Relaxed point defects in YRe2BC (Cmcm)

Each is one defect in a periodic cell, named by the atoms that it adds and removes. Nearby atoms may have rearranged, and its site needn't be the most stable one. Unless it was free, the lattice is the bulk crystal's, which may come from another functional.

One interstitial H atom (B4C4HRe8Y4), relaxed in r2SCAN with the lattice free:
21
Lattice="7.2035 0.0001 0.0032 -9.0044 -5.4222 -0.0248 10.8021 -0.0273 -7.1297" pbc="T T T"
C 1.774 -5.435 -7.116
C 5.411 -5.439 -7.116
Re 5.4 -3.471 -6.697
Re 8.982 -3.466 -6.698
Y 12.599 -0.459 -5.31
Y 8.992 -0.448 -5.324
B 7.194 -2.887 -5.194
B 3.595 -2.87 -5.095
Re 1.782 -3.535 -4.023
Re 5.409 -3.548 -4.024
C -1.81 -5.417 -3.558
C 1.797 -5.404 -3.556
Re 7.185 -1.866 -3.057
Re 3.605 -1.849 -3.049
B 1.811 -2.502 -1.914
B 5.383 -2.519 -1.899
Y -0.005 -4.993 -1.8
Y -3.609 -4.939 -1.768
Re -0.009 -1.897 -0.397
Re 3.598 -1.929 -0.391
H 0.001 -3.729 -0.064
